Relaxed structures from a DFT study of a regular Si-O bond near the interface of amorphous La2O3 on amorphous SiO2

They can include metastable forms and reference structures, such as a clean host or a free molecule. Learned potentials proposed many of the starting structures, and made any amorphous part.

A reaction's end (H2La36O125Si35), relaxed in r2SCAN:
198
Lattice="11 0 0 0 11 0 0 0 26.0342" pbc="T T T"
O 4.513 5.773 0.006
Si 1.34 3.888 0.082
La 4.883 10.438 0.05
O 5.715 8.082 0.276
O 0.91 8.194 0.346
La 1.317 0.849 0.462
O 7.379 10.85 0.558
O 9.941 0.453 0.787
La 8.682 2.977 0.754
O 2.71 3.345 0.841
O 0.09 3.296 0.925
La 10.303 6.432 0.893
O 3 10.427 1.08
La 2.784 7.032 1.383
O 6.088 3.267 1.532
O 8.758 4.984 2.166
La 7.239 8.983 2.448
O 5.372 10.554 2.427
O 0.873 6.087 2.592
O 9.515 8.317 2.586
O 8.587 2.037 2.835
La 6.453 5.312 2.793
O 1.275 0.902 2.914
O 4.093 5.738 2.923
La 10.04 0.032 3.271
La 2.726 3.823 3.317
La 6.339 1.529 3.423
O 2.685 8.286 3.395
La 3.132 10.611 3.47
O 6.397 7.491 4.017
O 4.043 2.178 4.078
La 9.661 3.909 4.172
La 0.202 7.579 4.22
O 7.895 10.287 4.344
O 6.957 4.024 4.549
O 1.009 3.641 4.867
O 0.305 9.853 4.944
O 10.111 1.658 5.014
La 4.016 7.156 4.956
O 3.598 4.922 5.596
O 10.021 5.777 5.614
O 6.274 1.391 5.775
La 1.23 1.481 5.774
O 3.026 10.649 5.948
O 1.823 7.351 6.109
La 7.431 8.534 6.055
La 5.337 3.479 6.2
La 8.45 1.012 6.44
La 1.462 5.1 6.76
O 5.277 8.175 6.844
La 1.331 9.43 7.075
O 8.743 3.093 7.575
O 7.405 10.298 7.63
La 4.88 10.577 7.641
O 10.611 0.233 7.726
O 1.543 2.759 7.709
La 8.833 5.6 7.761
O 8.909 7.925 7.767
O 6.289 4.957 8.051
O 5.038 2.021 8.308
O 10.938 5.2 8.598
O 2.809 10.068 8.652
O 2.932 5.371 8.85
La 4.864 6.771 9.028
La 9.331 9.825 9.133
La 10.591 2.751 9.15
La 7.036 2.965 9.275
La 3.181 2.908 9.404
O 5.18 9.116 9.772
O 8.872 1.36 10.04
O 8.579 4.548 10.137
La 1.201 6.038 10.44
O 0.196 8.581 10.459
O 1.156 3.638 10.733
La 2.887 9.817 10.863
O 2.668 1.219 10.975
O 6.154 6.569 11.12
O 3.224 7.255 11.118
O 8.537 9.82 11.376
O 6.538 2.431 11.585
O 4.17 3.818 11.563
La 6.404 8.857 11.64
La 8.068 5.345 12.131
La 8.524 1.127 12.235
Si 5.399 3.188 12.441
O 4.889 10.545 12.409
La 1.996 2.589 12.608
O 10.645 6.249 12.632
La 10.352 8.762 12.596
La 4.261 6.101 12.79
O 0.022 1.402 12.988
O 1.613 9.686 13.045
O 8.864 3.342 13.24
O 6.017 4.458 13.222
O 1.939 5.082 13.175
O 8.239 7.678 13.296
O 4.648 2.081 13.417
Si 4.782 0.469 13.704
Si 0.562 5.63 13.824
O 5.749 7.734 13.908
O 9.519 10.648 14.026
Si 10.626 0.741 14.43
O 3.391 0.172 14.488
Si 2.103 10.169 14.49
O 6.155 0.29 14.599
Si 7.24 7.752 14.559
Si 9.479 3.456 14.719
O 10.76 4.482 14.67
O 0.923 6.847 14.901
O 0.915 0.06 15.191
O 9.998 2.012 15.283
O 2.571 8.848 15.326
O 3.458 6.27 15.457
O 7.378 9.108 15.483
O 7.591 6.504 15.556
H 5.213 7.958 15.611
O 8.289 4.006 15.699
Si 2.213 7.337 15.754
Si 6.73 10.528 15.923
O 5.673 4.81 16.222
Si 7.287 5.115 16.328
O 5.252 7.668 16.542
O 7.842 0.41 16.698
Si 4.219 5.375 16.659
O 3.137 4.161 16.877
H 6.128 7.879 16.878
O 5.463 10.344 16.926
O 2.056 7.362 17.362
O 0.975 2.829 17.733
O 7.665 5.194 17.922
Si 8.276 1.162 18.059
O 4.229 6.105 18.111
O 9.884 1.319 18.167
O 7.573 2.615 18.19
Si 2.391 3.493 18.15
Si 5.159 9.858 18.442
Si 3.266 7.374 18.463
O 3.93 8.834 18.594
O 3.399 2.339 18.659
Si 10.765 2.539 18.774
O 9.786 3.833 18.91
Si 8.166 3.971 18.868
O 6.539 9.146 18.996
O 4.804 0.178 19.314
O 1.946 4.53 19.336
O 7.805 0.364 19.376
Si 3.746 1.277 19.82
O 2.672 6.982 19.895
Si 7.582 9.905 19.994
O 0.371 2.175 20.242
O 9.038 9.222 20.224
O 2.407 0.507 20.302
O 7.631 4.117 20.387
Si 2.425 5.518 20.527
O 4.375 2.155 21.035
Si 1.086 1 21.111
O 3.773 4.821 21.088
O 0.298 8.198 21.229
O 0.017 10.804 21.208
Si 10.232 9.405 21.334
O 6.778 10.047 21.383
O 1.411 5.884 21.76
Si 4.361 3.545 21.863
Si 7.43 3.844 21.962
O 5.851 3.899 22.332
Si 1.298 7.445 22.267
O 2.832 8.037 22.275
O 7.983 2.383 22.441
O 1.624 1.544 22.541
O 8.126 5.019 22.809
O 9.492 9.389 22.759
Si 6.264 10.071 22.881
O 4.711 9.673 23.107
O 3.492 3.337 23.22
O 6.354 0.554 23.519
Si 3.845 8.339 23.474
Si 7.532 1.653 23.832
Si 2.446 2.187 23.786
O 4.904 7.18 23.834
O 0.785 7.746 23.773
O 7.128 9.037 23.775
Si 8.71 8.701 23.965
O 8.945 7.126 24.067
Si 8.285 5.653 24.286
O 8.771 0.847 24.523
O 1.34 2.967 24.704
O 0.949 10.326 24.736
O 3.36 1.318 24.8
O 6.962 2.704 24.886
O 3.016 8.636 24.851
O 6.839 5.901 25.023
Si 1.308 8.808 24.954
O 9.211 4.864 25.295
Si 5.513 6.811 25.321
O 9.159 9.318 25.388
La 4.854 3.496 25.703
O 1.354 5.464 25.926
Si 8.811 10.852 25.856

A reaction's end (H2La36O125Si35), relaxed in r2SCAN:
198
Lattice="11 0 0 0 11 0 0 0 26.0342" pbc="T T T"
La 4.905 10.419 0.045
Si 1.361 3.853 0.095
O 0.956 8.136 0.221
O 5.676 8.052 0.262
La 1.335 0.804 0.44
O 7.423 10.764 0.545
O 9.976 0.399 0.822
La 8.711 2.937 0.786
O 2.743 3.326 0.842
O 0.123 3.239 0.94
La 10.321 6.421 0.873
O 3.011 10.366 1.058
La 2.802 7.042 1.358
O 6.102 3.271 1.537
O 8.787 4.966 2.185
O 5.38 10.576 2.416
La 7.248 8.984 2.469
O 0.901 6.108 2.571
O 9.523 8.31 2.556
La 6.476 5.313 2.793
O 1.296 0.889 2.881
O 8.587 2.02 2.869
O 4.113 5.737 2.897
La 10.056 0.038 3.296
La 2.718 3.835 3.312
O 2.704 8.291 3.383
La 6.336 1.53 3.451
La 3.117 10.612 3.473
O 6.399 7.49 4.036
O 4.066 2.227 4.098
La 9.642 3.905 4.2
La 0.199 7.579 4.198
O 7.892 10.281 4.352
O 6.971 4.037 4.558
O 0.997 3.65 4.874
La 4.013 7.153 4.94
O 0.334 9.842 4.909
O 10.122 1.654 5.041
O 3.562 4.931 5.576
O 10.01 5.804 5.607
O 6.272 1.405 5.807
La 1.223 1.524 5.844
O 2.995 10.728 5.951
O 1.812 7.366 6.088
La 7.403 8.578 6.081
La 5.306 3.497 6.18
La 8.464 1.039 6.488
La 1.418 5.136 6.753
O 5.232 8.226 6.84
La 1.312 9.442 7.06
O 8.726 3.131 7.574
O 7.368 10.335 7.641
La 4.857 10.646 7.644
O 10.558 0.127 7.707
La 8.774 5.627 7.723
O 1.428 2.819 7.78
O 8.844 7.947 7.821
O 6.26 5.004 8.041
O 4.941 2.088 8.286
O 10.883 5.306 8.587
O 2.795 10.056 8.647
O 2.904 5.457 8.808
La 4.823 6.897 8.99
La 6.966 3.001 9.245
La 9.277 9.853 9.183
La 10.506 2.912 9.299
La 3.118 3.031 9.41
O 5.21 9.216 9.776
O 8.759 1.392 10.025
O 8.579 4.51 10.116
La 1.145 6.23 10.368
O 0.161 8.708 10.529
O 1.133 3.849 10.758
La 2.813 9.919 10.869
O 2.527 1.338 10.967
O 3.179 7.39 11.009
O 6.124 6.664 11.091
O 6.396 2.45 11.544
O 8.478 9.876 11.487
O 4.05 3.85 11.632
La 6.342 8.933 11.681
La 8.015 5.437 12.087
La 8.377 1.213 12.22
O 4.833 10.643 12.379
Si 5.319 3.23 12.464
O 10.59 6.349 12.473
La 1.919 2.731 12.601
O 10.728 1.769 12.728
La 4.243 6.195 12.696
La 10.298 8.859 12.693
O 6.001 4.522 13.138
O 1.578 9.917 13.069
O 8.657 3.506 13.304
O 1.894 5.28 13.266
O 4.605 2.107 13.48
O 8.175 7.589 13.458
Si 4.793 0.49 13.729
Si 0.458 5.836 13.738
O 5.657 7.827 13.994
O 9.723 10.809 14.035
Si 10.625 1.11 14.223
O 6.217 0.299 14.542
Si 1.997 10.545 14.481
O 10.701 4.67 14.57
O 3.172 7.695 14.608
O 3.552 10.989 14.645
O 1.176 0.938 14.732
Si 9.423 3.657 14.7
H 2.906 5.029 14.733
O 0.658 7.161 14.738
Si 7.123 7.76 14.684
H 4.095 8.005 14.771
O 3.863 4.975 14.927
O 9.962 2.219 15.217
Si 1.853 7.92 15.547
O 7.435 9.15 15.49
O 1.576 9.504 15.667
O 8.457 4.234 15.847
O 7.254 6.576 15.802
Si 6.775 10.556 15.893
O 5.887 4.388 16.444
Si 4.386 4.942 16.468
Si 7.332 5.144 16.528
O 7.855 0.504 16.629
O 5.535 10.327 16.914
O 2.054 7.349 17.049
O 3.253 4.074 17.196
O 4.455 6.387 17.203
O 0.964 2.799 17.745
Si 8.284 1.164 18.033
Si 3.368 7.28 18.009
O 7.748 5.235 18.107
O 9.891 1.286 18.154
O 7.614 2.623 18.241
Si 2.405 3.273 18.285
O 3.998 8.731 18.269
Si 5.227 9.757 18.393
O 3.316 1.998 18.644
Si 10.778 2.47 18.804
O 9.828 3.769 19.039
Si 8.215 3.947 18.973
O 6.567 9.035 19.004
O 7.79 0.286 19.287
O 2.996 6.647 19.433
O 4.807 10.967 19.386
O 2.03 4.221 19.547
Si 3.751 1.07 19.884
Si 7.63 9.835 19.946
O 0.438 2.035 20.221
O 9.099 9.172 20.15
Si 2.651 5.421 20.42
O 2.445 0.314 20.462
O 7.636 4.058 20.472
O 4.392 2.075 20.995
O 4.013 4.792 21.034
O 0.415 8.186 21.086
Si 1.101 0.899 21.169
Si 10.273 9.318 21.282
O 10.985 10.755 21.276
O 6.908 10.014 21.373
O 1.639 5.944 21.577
Si 4.421 3.456 21.843
Si 7.468 3.783 22.041
Si 1.444 7.472 22.122
O 2.973 8.073 22.116
O 5.893 3.705 22.427
O 8.116 2.365 22.514
O 1.6 1.502 22.581
O 9.544 9.174 22.701
O 8.094 5.013 22.86
Si 6.367 10.046 22.86
O 4.806 9.675 23.042
O 3.453 3.323 23.139
Si 3.933 8.346 23.379
O 6.449 0.524 23.502
O 0.91 7.733 23.624
Si 2.458 2.173 23.779
O 4.969 7.173 23.774
O 7.195 9.001 23.776
Si 7.612 1.613 23.873
Si 8.766 8.629 23.974
O 8.976 7.061 24.186
Si 8.275 5.602 24.35
O 8.85 0.807 24.555
O 1.364 2.945 24.713
O 3.076 8.649 24.735
O 0.985 10.302 24.675
O 3.409 1.328 24.782
Si 1.37 8.784 24.849
O 7.008 2.635 24.936
O 6.826 5.856 25.078
O 9.206 4.791 25.332
Si 5.492 6.79 25.293
O 9.25 9.287 25.361
La 4.883 3.48 25.701
O 1.346 5.428 25.934
Si 8.866 10.794 25.869
O 4.449 5.758 25.953

A reaction's end (H2La36O125Si35), relaxed in r2SCAN:
198
Lattice="11 0 0 0 11 0 0 0 26.0342" pbc="T T T"
O 4.516 5.771 0.007
Si 1.34 3.888 0.083
La 4.883 10.437 0.051
O 5.716 8.082 0.275
O 0.91 8.193 0.348
La 1.317 0.85 0.462
O 7.379 10.85 0.56
O 9.941 0.45 0.787
La 8.682 2.977 0.753
O 2.71 3.346 0.842
O 0.09 3.296 0.926
La 10.303 6.433 0.894
O 3 10.428 1.08
La 2.784 7.029 1.384
O 6.088 3.265 1.532
O 8.757 4.983 2.166
La 7.239 8.98 2.447
O 5.372 10.551 2.427
O 0.874 6.085 2.594
O 9.514 8.314 2.586
O 8.588 2.036 2.834
La 6.452 5.309 2.794
O 1.276 0.903 2.915
O 4.093 5.736 2.924
La 10.039 0.031 3.271
La 2.725 3.821 3.318
La 6.34 1.526 3.422
O 2.685 8.285 3.395
La 3.131 10.61 3.47
O 6.398 7.489 4.017
O 4.047 2.181 4.079
La 9.661 3.908 4.171
La 0.202 7.578 4.221
O 7.894 10.287 4.342
O 6.96 4.02 4.55
O 1.008 3.638 4.869
O 0.304 9.851 4.943
O 10.109 1.656 5.014
La 4.017 7.155 4.956
O 3.598 4.921 5.596
O 10.021 5.775 5.614
O 6.272 1.386 5.776
La 1.227 1.479 5.778
O 3.025 10.649 5.947
O 1.824 7.35 6.108
La 7.431 8.534 6.053
La 5.336 3.476 6.197
La 8.449 1.013 6.441
La 1.463 5.098 6.76
O 5.278 8.175 6.843
La 1.332 9.427 7.076
O 8.743 3.094 7.574
O 7.406 10.298 7.63
La 4.88 10.578 7.639
O 10.612 0.234 7.724
O 1.542 2.76 7.711
La 8.833 5.601 7.759
O 8.913 7.927 7.763
O 6.289 4.958 8.051
O 5.038 2.022 8.307
O 10.938 5.201 8.598
O 2.809 10.067 8.651
O 2.932 5.372 8.85
La 4.864 6.772 9.027
La 9.332 9.826 9.13
La 10.59 2.754 9.152
La 7.035 2.968 9.274
La 3.181 2.909 9.404
O 5.181 9.116 9.772
O 8.872 1.361 10.039
O 8.58 4.549 10.136
La 1.202 6.04 10.44
O 0.196 8.58 10.457
O 1.156 3.639 10.734
La 2.888 9.818 10.862
O 2.669 1.22 10.975
O 6.156 6.57 11.118
O 3.225 7.256 11.118
O 8.537 9.82 11.373
O 6.538 2.433 11.584
O 4.17 3.821 11.562
La 6.405 8.857 11.639
La 8.069 5.346 12.13
La 8.523 1.128 12.233
Si 5.4 3.19 12.441
O 4.89 10.545 12.409
La 1.997 2.591 12.609
O 10.646 6.25 12.631
La 10.352 8.763 12.594
La 4.261 6.102 12.791
O 0.023 1.403 12.988
O 1.611 9.686 13.042
O 8.863 3.342 13.239
O 6.017 4.46 13.222
O 1.939 5.084 13.175
O 8.24 7.678 13.296
O 4.648 2.082 13.416
Si 4.782 0.47 13.702
Si 0.562 5.631 13.823
O 5.751 7.733 13.908
O 9.518 10.65 14.023
Si 10.625 0.742 14.429
O 3.388 0.175 14.484
Si 2.101 10.17 14.488
O 6.152 0.29 14.6
Si 7.241 7.753 14.559
Si 9.478 3.457 14.718
O 10.76 4.483 14.669
O 0.923 6.848 14.901
O 0.913 0.059 15.189
O 9.998 2.013 15.282
O 2.571 8.85 15.324
O 3.458 6.271 15.457
O 7.378 9.108 15.483
O 7.589 6.506 15.559
H 5.215 7.956 15.611
O 8.288 4.008 15.697
Si 2.213 7.338 15.753
Si 6.729 10.528 15.923
O 5.673 4.811 16.223
Si 7.287 5.116 16.329
O 5.25 7.671 16.543
O 7.843 0.411 16.695
Si 4.219 5.377 16.66
O 3.138 4.162 16.878
H 6.129 7.871 16.877
O 5.465 10.344 16.93
O 2.056 7.365 17.361
O 0.976 2.83 17.733
O 7.665 5.194 17.923
Si 8.278 1.163 18.056
O 4.227 6.107 18.113
O 9.886 1.32 18.165
O 7.575 2.615 18.186
Si 2.391 3.494 18.151
Si 5.159 9.858 18.445
Si 3.264 7.376 18.464
O 3.93 8.835 18.596
O 3.4 2.341 18.66
Si 10.765 2.539 18.773
O 9.786 3.833 18.91
Si 8.167 3.97 18.868
O 6.537 9.146 19.003
O 4.804 0.179 19.315
O 1.945 4.531 19.336
O 7.806 0.364 19.372
Si 3.746 1.279 19.821
O 2.667 6.983 19.894
Si 7.582 9.909 19.998
O 0.37 2.176 20.242
O 9.036 9.224 20.229
O 2.408 0.508 20.303
O 7.63 4.112 20.387
Si 2.423 5.519 20.528
O 4.375 2.157 21.036
Si 1.086 1.001 21.111
O 3.771 4.823 21.089
O 0.296 8.198 21.233
O 0.018 10.805 21.208
Si 10.232 9.407 21.337
O 6.78 10.062 21.386
O 1.408 5.883 21.761
Si 4.36 3.547 21.864
Si 7.429 3.84 21.962
O 5.851 3.902 22.332
Si 1.296 7.445 22.269
O 2.83 8.035 22.276
O 7.976 2.376 22.439
O 1.624 1.546 22.541
O 8.13 5.011 22.81
O 9.495 9.395 22.764
Si 6.262 10.072 22.884
O 4.71 9.671 23.104
O 3.491 3.339 23.221
O 6.349 0.551 23.531
Si 3.844 8.338 23.474
Si 7.53 1.651 23.835
Si 2.446 2.188 23.786
O 4.902 7.178 23.834
O 0.784 7.744 23.775
O 7.127 9.034 23.771
Si 8.709 8.7 23.965
O 8.945 7.125 24.059
Si 8.287 5.652 24.284
O 8.77 0.845 24.525
O 1.34 2.968 24.704
O 0.947 10.325 24.737
O 3.359 1.32 24.8
O 6.964 2.706 24.886
O 3.016 8.636 24.851
O 6.841 5.902 25.019
Si 1.308 8.807 24.955
O 9.213 4.867 25.297
Si 5.514 6.811 25.32
O 9.154 9.315 25.39
La 4.854 3.495 25.703
O 1.354 5.465 25.927
Si 8.81 10.85 25.857

A reaction's end (H2La36O125Si35), relaxed in r2SCAN:
198
Lattice="11 0 0 0 11 0 0 0 26.0342" pbc="T T T"
La 4.926 10.46 0.038
Si 1.37 3.887 0.069
O 5.707 8.107 0.268
O 0.954 8.2 0.278
La 1.349 0.844 0.456
O 7.426 10.81 0.561
O 9.984 0.431 0.813
La 8.744 2.984 0.783
O 2.751 3.346 0.812
O 0.139 3.279 0.93
La 10.339 6.462 0.879
O 3.036 10.413 1.072
La 2.822 7.102 1.361
O 6.057 3.314 1.525
O 8.807 4.973 2.187
O 5.394 10.61 2.421
O 9.518 8.304 2.537
La 7.253 9.024 2.497
O 0.938 6.158 2.552
La 6.466 5.387 2.725
O 1.285 0.866 2.905
O 8.566 2.034 2.865
O 4.114 5.782 2.908
La 10.054 0.035 3.28
La 2.719 3.906 3.276
La 6.293 1.632 3.382
O 2.746 8.325 3.388
La 3.171 10.613 3.46
O 6.396 7.512 4.023
O 3.923 2.176 4.113
La 9.584 3.915 4.235
La 0.178 7.574 4.204
O 7.951 10.22 4.417
O 6.882 4.105 4.493
O 0.965 3.734 4.786
O 0.289 9.828 4.92
O 10.158 1.657 5.029
La 4.019 7.158 4.962
La 1.342 1.54 5.625
O 3.558 4.936 5.574
O 9.934 5.828 5.624
O 6.353 1.499 5.681
O 2.988 10.687 6.039
O 1.779 7.357 6.06
La 7.473 8.467 6.098
La 5.322 3.512 6.19
La 8.447 0.951 6.4
La 1.409 5.125 6.726
O 5.307 8.135 6.857
La 1.28 9.43 7.073
O 1.549 2.751 7.597
O 8.702 3.057 7.561
O 7.373 10.271 7.595
La 4.869 10.468 7.721
O 10.58 0.213 7.849
La 8.773 5.576 7.817
O 8.902 7.907 7.91
O 6.2 4.926 8.063
O 5.032 1.954 8.26
O 10.884 5.147 8.566
O 2.906 9.45 8.63
O 2.88 5.375 8.823
La 10.588 2.6 9.038
La 4.771 6.846 9.037
La 9.264 9.839 9.242
La 3.178 2.928 9.286
La 6.996 2.917 9.264
O 5.346 9.13 9.779
O 8.808 1.336 10.056
O 8.454 4.568 10.124
La 1.138 5.935 10.411
O 1.125 3.567 10.586
O 0.22 8.84 10.615
O 2.539 1.127 10.709
La 2.654 9.726 10.869
O 3.133 7.233 11.138
O 6.04 6.6 11.2
O 4.065 3.705 11.511
O 8.485 9.826 11.532
O 6.403 2.283 11.569
La 6.334 8.877 11.711
La 7.966 5.392 12.111
La 8.448 1.175 12.264
La 1.909 2.465 12.438
Si 5.281 3.075 12.409
O 10.647 6.325 12.514
O 4.697 10.42 12.518
La 4.133 5.963 12.763
La 10.358 8.833 12.752
O 10.772 1.685 12.894
O 1.835 4.947 12.971
O 1.542 10.061 13.074
O 5.899 4.356 13.16
O 8.724 3.499 13.28
O 4.469 1.982 13.386
O 8.223 7.571 13.464
Si 0.592 5.7 13.691
Si 4.684 0.398 13.775
O 5.761 7.644 14.056
O 9.617 10.795 14.119
Si 10.567 1.056 14.398
O 1.188 6.98 14.549
O 6.126 0.329 14.577
O 10.7 4.71 14.637
Si 1.899 10.438 14.597
Si 9.417 3.687 14.716
Si 7.272 7.764 14.737
H 4.97 7.95 14.676
O 3.453 10.993 14.765
O 1.028 0.745 15.042
O 9.899 2.248 15.294
O 3.454 6.092 15.258
O 3.853 8.378 15.337
O 7.418 9.221 15.416
H 3.862 9.336 15.487
Si 2.325 7.63 15.585
O 1.604 9.185 15.556
O 8.312 4.255 15.757
O 7.445 6.704 15.928
Si 6.754 10.6 15.9
O 5.695 4.751 16.161
Si 7.232 5.2 16.477
Si 4.215 5.348 16.487
O 7.854 0.512 16.635
O 5.532 10.31 16.921
O 3.198 4.181 16.968
O 2.136 7.326 17.191
O 0.962 2.913 17.731
O 4.491 6.387 17.715
Si 8.308 1.188 18.026
O 9.911 1.359 18.131
O 7.572 5.185 18.071
O 7.575 2.614 18.217
Si 2.415 3.467 18.169
Si 3.349 7.403 18.261
O 3.945 8.888 18.424
Si 5.213 9.86 18.445
O 3.367 2.242 18.611
Si 10.771 2.574 18.773
Si 8.141 3.952 18.945
O 9.764 3.839 18.976
O 6.535 9.122 19.071
O 4.846 0.17 19.325
O 7.858 0.319 19.297
O 2.05 4.464 19.404
O 2.879 6.919 19.714
Si 3.761 1.252 19.814
Si 7.627 9.9 19.993
O 0.411 2.17 20.216
O 9.069 9.193 20.218
O 2.443 0.474 20.337
O 7.598 4.05 20.46
Si 2.58 5.538 20.481
O 4.387 2.184 20.992
Si 1.104 0.995 21.1
O 3.932 4.875 21.082
O 0.38 8.223 21.16
O 0.017 10.815 21.179
Si 10.277 9.395 21.304
O 6.891 10.157 21.404
O 1.545 5.941 21.676
Si 4.393 3.547 21.862
Si 7.44 3.803 22.036
Si 1.389 7.487 22.197
O 2.921 8.082 22.195
O 5.866 3.81 22.447
O 1.613 1.537 22.537
O 8.037 2.36 22.503
O 9.574 9.348 22.748
O 8.125 5.006 22.847
Si 6.344 10.087 22.887
O 4.789 9.686 23.063
O 3.447 3.364 23.168
Si 3.91 8.364 23.424
O 6.403 0.54 23.599
O 0.867 7.77 23.7
O 7.197 9.019 23.749
Si 2.445 2.193 23.764
O 4.95 7.193 23.809
Si 7.589 1.636 23.894
Si 8.778 8.684 23.956
O 9.008 7.108 24.073
Si 8.315 5.655 24.311
O 8.839 0.831 24.554
O 1.344 2.961 24.696
O 0.987 10.348 24.704
O 3.392 1.343 24.767
O 3.067 8.676 24.789
Si 1.36 8.83 24.895
O 7.024 2.686 24.951
O 6.877 5.937 25.053
O 9.235 4.86 25.321
Si 5.532 6.835 25.31
O 9.222 9.302 25.378
La 4.877 3.517 25.656
O 1.375 5.462 25.915
Si 8.864 10.823 25.874
O 4.529 5.791 26.016

A reaction's end (H2La36O125Si35), relaxed in HSE06:
198
Lattice="11 0 0 0 11 0 0 0 26.0342" pbc="T T T"
Si 1.337 3.876 0.085
La 4.879 10.422 0.096
O 5.683 8.092 0.282
O 0.947 8.164 0.341
La 1.312 0.86 0.465
O 7.381 10.821 0.595
O 9.944 0.422 0.824
La 8.682 2.992 0.77
O 0.081 3.254 0.887
O 2.697 3.343 0.866
La 10.305 6.438 0.91
O 2.995 10.469 1.103
La 2.785 6.984 1.393
O 6.098 3.275 1.552
O 8.775 4.951 2.195
La 7.245 8.978 2.482
O 5.361 10.558 2.456
O 0.888 6.101 2.597
O 9.487 8.223 2.552
O 8.588 2.041 2.849
La 6.468 5.305 2.812
O 1.284 0.923 2.93
O 4.099 5.697 2.935
La 10.055 0.056 3.289
La 2.725 3.809 3.345
La 6.34 1.522 3.413
O 2.743 8.27 3.38
La 3.093 10.579 3.472
O 6.378 7.484 4.024
O 4.107 2.248 4.111
La 9.618 3.887 4.205
La 0.172 7.555 4.207
O 7.926 10.239 4.349
O 6.983 4.08 4.58
O 0.372 9.817 4.847
O 0.993 3.633 4.883
La 4 7.112 4.946
O 10.1 1.636 5.039
O 3.568 4.902 5.613
O 10.014 5.765 5.627
O 6.341 1.424 5.739
La 1.212 1.503 5.797
O 3.006 10.721 5.968
O 1.792 7.327 6.07
La 7.354 8.54 6.069
La 5.332 3.461 6.165
La 8.456 0.988 6.479
La 1.429 5.107 6.756
O 5.21 8.179 6.847
La 1.347 9.422 7.016
O 8.72 3.083 7.577
O 7.345 10.294 7.628
O 10.573 0.02 7.651
O 1.461 2.758 7.744
La 8.8 5.583 7.736
La 4.841 10.565 7.671
O 8.767 7.875 7.776
O 6.271 4.947 8.068
O 4.997 2.028 8.274
O 10.909 5.236 8.601
O 2.798 9.969 8.656
O 2.914 5.402 8.843
La 4.846 6.777 9.034
La 9.293 9.749 9.113
La 10.543 2.865 9.217
La 7.005 2.959 9.244
La 3.152 2.943 9.375
O 5.17 9.134 9.798
O 8.882 1.364 10.006
O 8.581 4.502 10.133
La 1.191 6.088 10.429
O 0.079 8.481 10.441
O 1.16 3.677 10.732
O 2.678 1.236 10.928
La 2.936 9.844 10.861
O 6.149 6.572 11.112
O 3.223 7.258 11.124
O 8.504 9.818 11.362
O 6.524 2.409 11.55
O 4.167 3.809 11.537
La 6.404 8.844 11.65
La 8.051 5.334 12.106
La 8.533 1.136 12.18
Si 5.394 3.171 12.408
O 4.904 10.534 12.422
La 2.008 2.601 12.573
O 10.668 6.254 12.627
La 10.321 8.748 12.573
La 4.261 6.084 12.772
O 0.036 1.446 12.967
O 1.586 9.689 12.999
O 8.842 3.347 13.22
O 6.016 4.445 13.175
O 1.951 5.073 13.187
O 8.239 7.651 13.299
O 4.641 2.074 13.393
Si 4.77 0.468 13.706
Si 0.57 5.622 13.821
O 5.758 7.702 13.901
O 9.52 10.675 13.949
O 3.357 0.171 14.446
Si 10.619 0.759 14.386
Si 2.073 10.163 14.448
O 6.113 0.302 14.633
O 10.752 4.472 14.642
Si 7.242 7.745 14.562
Si 9.466 3.459 14.694
O 0.917 6.821 14.919
O 0.888 0.051 15.151
O 9.979 2.013 15.251
O 2.541 8.84 15.276
O 3.451 6.267 15.453
O 7.368 9.123 15.45
O 7.593 6.532 15.597
H 5.206 7.927 15.566
O 8.289 4.03 15.677
Si 2.209 7.336 15.746
Si 6.728 10.534 15.93
O 5.686 4.834 16.227
Si 7.301 5.126 16.341
O 5.219 7.681 16.507
O 7.856 0.415 16.681
Si 4.229 5.395 16.659
H 6.096 7.866 16.847
O 3.163 4.17 16.889
O 5.495 10.336 16.963
O 2.072 7.394 17.353
O 1 2.835 17.737
O 7.686 5.181 17.931
Si 8.303 1.16 18.041
O 4.239 6.126 18.107
O 9.909 1.324 18.15
O 7.603 2.611 18.192
Si 2.415 3.495 18.153
Si 3.274 7.389 18.46
Si 5.178 9.859 18.474
O 3.418 2.333 18.648
O 3.948 8.839 18.608
Si 10.788 2.537 18.77
O 9.812 3.83 18.906
Si 8.195 3.962 18.876
O 6.544 9.14 19.044
O 4.819 0.182 19.333
O 7.837 0.349 19.346
O 1.974 4.524 19.345
Si 3.762 1.288 19.821
O 2.671 6.985 19.883
Si 7.606 9.914 20.007
O 0.382 2.17 20.241
O 9.056 9.227 20.239
O 2.427 0.522 20.31
O 7.679 4.099 20.401
Si 2.438 5.526 20.528
O 4.386 2.18 21.023
Si 1.105 1.008 21.117
O 3.78 4.839 21.105
O 0.313 8.207 21.235
O 0.044 10.808 21.213
Si 10.253 9.415 21.342
O 6.821 10.112 21.395
O 1.423 5.897 21.757
Si 4.38 3.56 21.862
Si 7.453 3.847 21.975
O 5.872 3.917 22.309
Si 1.318 7.457 22.265
O 2.848 8.048 22.265
O 1.645 1.552 22.545
O 7.985 2.39 22.483
O 8.142 5.021 22.826
O 9.52 9.41 22.768
Si 6.286 10.082 22.885
O 4.735 9.676 23.077
O 3.528 3.33 23.224
Si 3.858 8.358 23.462
O 6.37 0.546 23.561
O 7.147 9.027 23.75
Si 2.471 2.193 23.788
O 4.898 7.191 23.836
O 0.817 7.759 23.771
Si 7.526 1.664 23.872
O 8.975 7.138 24.049
Si 8.727 8.71 23.958
Si 8.294 5.68 24.292
O 8.765 0.88 24.587
O 1.369 2.982 24.697
O 3.369 1.332 24.817
O 3.036 8.676 24.836
O 0.95 10.323 24.776
O 6.939 2.711 24.916
O 6.855 5.959 25.018
Si 1.331 8.809 24.962
O 9.192 4.895 25.326
Si 5.508 6.826 25.319
O 9.153 9.328 25.383
La 4.841 3.489 25.747
Si 8.808 10.846 25.888
O 1.343 5.451 25.954
O 4.527 5.766 26.03
